Relaxed structures from a DFT study of Ti on Hf's site next to interstitial H in HfO2 (P21/c)

They can include metastable forms and reference structures, such as a clean host or a free molecule. Learned potentials proposed many of the starting structures, and made any amorphous part.

A periodic cell (HHf47O96Ti, charge +1), relaxed in r2SCAN:
145
Lattice="-4.2421 10.3633 -5.2226 4.2421 10.3633 5.2226 11.0983 -5.1817 -5.2226" pbc="T T T"
Hf 7.747 7.551 -8.906
O 6.174 6.438 -7.941
O 6.68 3.926 -7.728
O 6.658 9.104 -7.703
O 8.5 1.717 -7.027
O 3.366 6.904 -7.019
O 8.494 6.912 -7.026
Hf 5.104 2.811 -6.752
Hf -0.026 7.989 -6.756
Hf 5.086 7.988 -6.731
Hf 7.31 0.213 -6.314
Hf 2.196 5.396 -6.308
Hf 7.316 5.402 -6.316
Hf 2.195 10.588 -6.31
Hf 7.303 10.584 -6.297
O 9.036 -0.871 -6.025
O 3.924 4.323 -6.038
O 9.043 4.325 -6.04
O -1.182 9.512 -6.038
O 3.896 9.474 -5.994
O 9.03 9.498 -6.032
O 10.857 -3.836 -5.328
O 5.74 1.337 -5.337
O 10.828 1.339 -5.322
O 0.63 6.527 -5.326
O 5.743 6.515 -5.335
O 10.868 6.51 -5.348
O 0.627 11.713 -5.333
O 5.73 11.703 -5.325
O 10.864 11.698 -5.338
O 6.244 3.846 -5.122
O 1.127 9.031 -5.106
O 6.216 9.034 -5.073
O 8.04 0.861 -4.408
O 2.947 6.062 -4.395
O 8.048 6.05 -4.412
O -2.177 11.224 -4.401
O 2.929 11.229 -4.408
O 8.051 11.234 -4.406
Hf 4.681 4.961 -4.155
Hf 9.745 -0.214 -4.107
Hf 9.768 4.965 -4.131
Hf -0.455 10.15 -4.136
Hf 4.643 10.149 -4.113
Hf 9.769 10.143 -4.134
Hf 9.772 15.33 -4.135
Hf 6.873 2.378 -3.7
Hf 11.981 2.383 -3.681
Hf 6.862 7.543 -3.686
Hf 11.992 7.546 -3.714
Hf 1.778 7.588 -3.729
Hf 1.755 12.747 -3.701
Hf 6.874 12.744 -3.699
Hf 11.993 12.737 -3.702
O 8.584 -1.72 -3.402
O 3.481 3.47 -3.424
O 8.599 3.453 -3.426
O -1.605 8.627 -3.423
O 8.579 8.648 -3.415
O -1.624 13.833 -3.436
O 3.477 13.818 -3.419
O 8.6 13.824 -3.425
O 3.505 8.643 -3.316
O 5.295 1.267 -2.721
O 10.41 1.255 -2.711
O 0.289 6.444 -2.684
O 5.269 6.439 -2.717
O 10.415 6.439 -2.733
O 0.195 11.607 -2.718
O 5.315 11.61 -2.716
O 10.424 11.62 -2.726
O 5.294 16.801 -2.724
O 5.791 -1.249 -2.498
O 0.66 3.913 -2.483
O 5.798 3.932 -2.508
O 10.903 3.926 -2.493
O 0.719 9.083 -2.488
O 10.912 9.102 -2.505
O 0.685 14.288 -2.498
O 5.788 14.29 -2.493
O 5.761 9.085 -2.427
H 3.334 6.139 -2.005
O 2.492 1.749 -1.784
O 7.615 1.719 -1.801
O 12.727 1.725 -1.793
O 2.681 6.829 -1.793
O 7.613 6.91 -1.803
O 12.726 6.89 -1.821
O 2.518 12.058 -1.81
O 7.62 12.106 -1.796
O 2.496 17.275 -1.806
Hf -0.916 2.789 -1.526
Hf 4.224 2.818 -1.53
Hf 9.325 2.815 -1.514
Hf -0.894 7.995 -1.517
Hf 9.337 7.994 -1.527
Ti 4.307 8.158 -1.477
Hf -0.887 13.181 -1.523
Hf 4.225 13.172 -1.52
Hf 1.329 0.22 -1.083
Hf 6.414 5.43 -1.098
Hf 11.544 5.395 -1.084
Hf 1.324 10.576 -1.098
Hf 6.458 10.605 -1.073
Hf 1.332 15.764 -1.09
Hf 1.234 5.333 -1.027
O 8.143 4.325 -0.814
O 13.274 4.318 -0.808
O 3.044 4.37 -0.848
O 3.087 9.389 -0.83
O 8.167 9.508 -0.81
O 3.054 14.678 -0.802
O 4.847 6.631 -0.167
O 9.972 6.518 -0.113
O 4.864 11.704 -0.106
O 0.244 3.857 0.126
O 5.333 3.878 0.107
O 10.462 3.854 0.117
O 0.255 9.028 0.113
O 10.477 9.028 0.111
O 5.367 9.064 0.102
O 0.246 14.207 0.11
O 5.363 14.218 0.126
O 0.252 19.396 0.109
O 7.144 6.042 0.809
O 2.043 6.052 0.806
O 12.295 6.058 0.805
O 2.086 11.21 0.778
O 7.18 11.236 0.823
O 2.083 16.414 0.813
Hf 3.775 4.988 1.082
Hf 8.882 4.969 1.083
Hf 3.803 10.142 1.106
Hf 8.909 10.149 1.09
Hf 3.794 15.33 1.093
Hf 5.996 7.567 1.509
Hf 11.109 7.552 1.525
Hf 6.005 12.743 1.531
O 2.609 8.646 1.808
O 7.725 8.637 1.791
O 2.614 13.812 1.792
O 4.43 6.439 2.482
O 4.431 11.609 2.504
O 4.929 9.108 2.721
Hf 3.35 7.991 3.703

A periodic cell (HHf47O96Ti, net moment 1 μB), relaxed in r2SCAN:
145
Lattice="-4.2421 10.3633 -5.2226 4.2421 10.3633 5.2226 11.0983 -5.1817 -5.2226" pbc="T T T"
Hf 7.754 7.553 -8.916
O 6.174 6.436 -7.941
O 6.672 3.924 -7.721
O 6.669 9.105 -7.73
O 8.491 1.719 -7.024
O 3.36 6.915 -6.996
O 8.488 6.914 -7.025
Hf -0.028 7.987 -6.761
Hf 5.088 2.812 -6.741
Hf 5.095 7.988 -6.741
Hf 7.308 0.212 -6.311
Hf 2.194 5.394 -6.299
Hf 7.309 5.4 -6.307
Hf 2.201 10.585 -6.309
Hf 7.304 10.575 -6.304
O 9.038 -0.868 -6.033
O 3.924 4.337 -6.027
O 9.039 4.318 -6.044
O -1.185 9.512 -6.045
O 3.916 9.495 -6.023
O 9.04 9.507 -6.048
O 10.852 -3.842 -5.332
O 5.741 1.339 -5.335
O 10.833 1.33 -5.331
O 0.63 6.527 -5.334
O 5.735 6.515 -5.332
O 10.857 6.515 -5.341
O 0.624 11.701 -5.338
O 5.735 11.7 -5.326
O 10.858 11.7 -5.333
O 6.234 3.849 -5.109
O 1.123 9.03 -5.109
O 6.233 9.024 -5.127
O 8.042 0.858 -4.403
O 8.053 6.038 -4.414
O -2.186 11.212 -4.404
O 2.926 11.211 -4.395
O 8.046 11.218 -4.4
O 2.914 6.031 -4.335
Hf 9.756 -0.218 -4.126
Hf 4.666 4.972 -4.116
Hf 9.772 4.964 -4.138
Hf 4.663 10.134 -4.118
Hf 9.774 10.143 -4.137
Hf -0.458 10.154 -4.137
Hf 9.772 15.328 -4.131
Hf 6.871 2.38 -3.698
Hf 11.97 2.368 -3.672
Hf 1.772 7.597 -3.728
Hf 6.871 7.559 -3.694
Hf 11.985 7.551 -3.709
Hf 1.759 12.743 -3.705
Hf 6.873 12.735 -3.694
Hf 11.986 12.735 -3.701
O -1.613 13.811 -3.454
O 8.594 -1.731 -3.416
O 3.493 3.436 -3.435
O 8.603 3.448 -3.427
O -1.615 8.624 -3.43
O 3.532 8.601 -3.388
O 8.622 8.62 -3.439
O 3.487 13.814 -3.429
O 8.6 13.817 -3.422
O 10.403 1.249 -2.712
O 5.298 1.263 -2.722
O 0.252 6.428 -2.712
O 5.316 6.443 -2.723
O 10.42 6.432 -2.727
O 0.193 11.617 -2.728
O 5.295 11.626 -2.719
O 10.417 11.619 -2.722
O 5.301 16.8 -2.721
O 5.795 -1.25 -2.497
O 0.671 3.909 -2.496
O 5.795 3.932 -2.5
O 10.904 3.923 -2.492
O 0.696 9.1 -2.498
O 5.867 9.128 -2.541
O 10.922 9.107 -2.502
O 0.688 14.297 -2.506
O 5.797 14.297 -2.491
O 2.487 1.747 -1.781
O 7.608 1.732 -1.792
O 12.716 1.734 -1.78
O 7.626 6.914 -1.799
O 12.721 6.903 -1.805
O 2.501 12.098 -1.798
O 7.606 12.104 -1.788
O 2.494 17.278 -1.804
O 2.452 7.068 -1.644
Ti 4.363 8.041 -1.568
Hf -0.905 2.787 -1.534
Hf 4.222 2.814 -1.53
Hf 9.326 2.815 -1.511
Hf -0.898 7.989 -1.524
Hf 9.341 7.991 -1.528
Hf -0.883 13.176 -1.534
Hf 4.228 13.171 -1.522
Hf 1.32 0.214 -1.095
Hf 1.272 5.333 -1.055
Hf 6.418 5.433 -1.09
Hf 11.548 5.395 -1.083
H 2.198 7.874 -1.14
Hf 1.35 10.585 -1.085
Hf 6.432 10.568 -1.094
Hf 1.331 15.765 -1.092
O 3.058 4.385 -0.867
O 8.154 4.326 -0.815
O 13.277 4.323 -0.808
O 3.032 9.44 -0.805
O 8.182 9.516 -0.824
O 3.06 14.692 -0.815
O 9.983 6.518 -0.111
O 4.869 6.55 -0.11
O 4.862 11.698 -0.115
O 10.471 3.848 0.118
O 0.252 3.851 0.106
O 5.343 3.852 0.103
O 0.251 9.012 0.111
O 5.387 9.044 0.096
O 10.482 9.027 0.114
O 0.251 14.208 0.105
O 5.362 14.21 0.12
O 0.25 19.393 0.109
O 2.031 6.025 0.83
O 7.177 6.048 0.813
O 12.292 6.047 0.82
O 2.072 11.223 0.807
O 7.175 11.217 0.822
O 2.072 16.409 0.816
Hf 3.792 4.998 1.072
Hf 8.892 4.968 1.084
Hf 3.789 10.115 1.062
Hf 8.901 10.148 1.085
Hf 3.793 15.329 1.089
Hf 5.991 7.562 1.498
Hf 11.111 7.554 1.529
Hf 6.004 12.724 1.521
O 2.601 8.626 1.808
O 7.735 8.627 1.784
O 2.614 13.813 1.79
O 4.423 6.44 2.499
O 4.43 11.604 2.496
O 4.923 9.101 2.714
Hf 3.349 7.989 3.7

A periodic cell (HHf47O96Ti, charge -2, net moment 1 μB), relaxed in r2SCAN:
145
Lattice="-4.2421 10.3633 -5.2226 4.2421 10.3633 5.2226 11.0983 -5.1817 -5.2226" pbc="T T T"
Hf 7.758 7.558 -8.93
O 6.176 6.435 -7.957
O 6.654 3.923 -7.717
O 6.668 9.101 -7.716
O 8.484 1.728 -7.008
O 3.373 6.896 -7.046
O 8.477 6.913 -7.009
Hf 5.078 2.801 -6.746
Hf -0.023 7.988 -6.746
Hf 5.091 7.99 -6.749
Hf 7.314 0.221 -6.298
Hf 2.196 5.4 -6.329
Hf 7.305 5.401 -6.308
Hf 2.191 10.583 -6.307
Hf 7.315 10.601 -6.33
O 8.996 -0.898 -6.019
O 3.91 4.3 -6.042
O 9.005 4.313 -6.033
O -1.2 9.488 -6.027
O 3.915 9.498 -6.04
O 9.047 9.51 -6.049
O 10.855 -3.854 -5.343
O 5.723 1.343 -5.336
O 10.637 1.27 -5.287
O 0.627 6.515 -5.33
O 5.724 6.522 -5.349
O 10.857 6.539 -5.324
O 0.614 11.694 -5.328
O 5.741 11.706 -5.332
O 10.86 11.703 -5.326
O 6.215 3.853 -5.097
O 1.117 9.028 -5.112
O 6.229 9.035 -5.116
O 2.969 6.073 -4.503
O 7.992 0.826 -4.374
O 8.028 6.066 -4.417
O -2.186 11.201 -4.403
O 2.937 11.241 -4.416
O 8.053 11.23 -4.42
Hf 9.765 -0.223 -4.115
Hf 4.655 4.975 -4.125
Hf 9.74 4.986 -4.118
Hf -0.449 10.132 -4.122
Hf 4.66 10.137 -4.121
Hf 9.776 10.148 -4.135
Hf 9.774 15.327 -4.139
Hf 11.997 2.37 -3.807
Hf 6.859 2.372 -3.687
Hf 1.819 7.545 -3.691
Hf 6.851 7.574 -3.686
Hf 12.004 7.554 -3.699
Hf 1.759 12.73 -3.696
Hf 6.869 12.73 -3.701
Hf 11.998 12.742 -3.679
O 8.584 -1.751 -3.418
O 3.468 3.48 -3.402
O 8.578 3.455 -3.422
O -1.62 8.636 -3.395
O 8.601 8.647 -3.424
O 3.469 8.68 -3.434
O -1.58 13.736 -3.428
O 3.477 13.828 -3.416
O 8.594 13.815 -3.435
O 5.29 1.253 -2.716
O 10.405 1.256 -2.709
O 5.358 6.418 -2.747
O 0.228 6.483 -2.691
O 10.421 6.455 -2.723
O 0.201 11.602 -2.714
O 5.291 11.622 -2.723
O 10.415 11.62 -2.724
O 5.296 16.797 -2.73
O 5.793 -1.259 -2.497
O 5.781 3.919 -2.48
O 10.897 3.937 -2.503
O 0.679 3.973 -2.481
O 0.708 9.1 -2.487
O 5.791 9.106 -2.507
O 10.914 9.114 -2.497
O 0.693 14.292 -2.483
O 5.792 14.281 -2.506
O 2.758 6.699 -1.996
O 2.495 1.724 -1.789
O 7.606 1.732 -1.79
O 12.715 1.751 -1.799
O 7.634 6.914 -1.797
O 12.74 6.907 -1.807
O 2.499 12.104 -1.791
O 7.606 12.076 -1.811
O 2.503 17.268 -1.803
Ti 4.194 7.968 -1.599
Hf -0.866 2.836 -1.517
Hf 4.208 2.827 -1.501
Hf 9.343 2.812 -1.53
Hf -0.849 7.982 -1.48
Hf 9.337 8 -1.525
Hf -0.887 13.161 -1.514
Hf 4.222 13.178 -1.516
Hf 1.318 0.21 -1.091
Hf 6.407 5.439 -1.089
Hf 11.558 5.402 -1.103
Hf 6.407 10.55 -1.089
Hf 1.36 10.558 -1.08
Hf 1.335 15.77 -1.074
Hf 1.383 5.55 -1.007
O 3.042 4.305 -0.763
O 8.153 4.324 -0.816
O 13.284 4.327 -0.825
O 3.084 9.496 -0.838
O 8.162 9.512 -0.814
O 3.059 14.689 -0.792
H 1.415 7.462 -0.491
O 4.853 6.492 -0.078
O 9.986 6.516 -0.121
O 4.866 11.712 -0.115
O 0.228 3.831 0.124
O 5.376 3.833 0.123
O 10.474 3.849 0.108
O 10.456 9.026 0.115
O 0.16 9.119 0.139
O 5.41 9.055 0.134
O 0.257 14.223 0.123
O 5.365 14.219 0.12
O 0.245 19.388 0.121
O 12.29 6.039 0.804
O 7.192 6.069 0.804
O 2.078 11.222 0.812
O 7.179 11.249 0.814
O 2.081 16.422 0.827
O 1.988 5.864 0.979
Hf 3.804 4.952 1.11
Hf 8.89 4.962 1.069
Hf 3.802 10.111 1.052
Hf 8.886 10.15 1.089
Hf 3.814 15.345 1.117
Hf 5.978 7.558 1.499
Hf 11.111 7.551 1.515
Hf 5.995 12.746 1.536
O 2.622 8.609 1.768
O 7.722 8.64 1.803
O 2.622 13.832 1.801
O 4.429 6.436 2.52
O 4.437 11.619 2.492
O 4.915 9.1 2.728
Hf 3.335 7.978 3.691
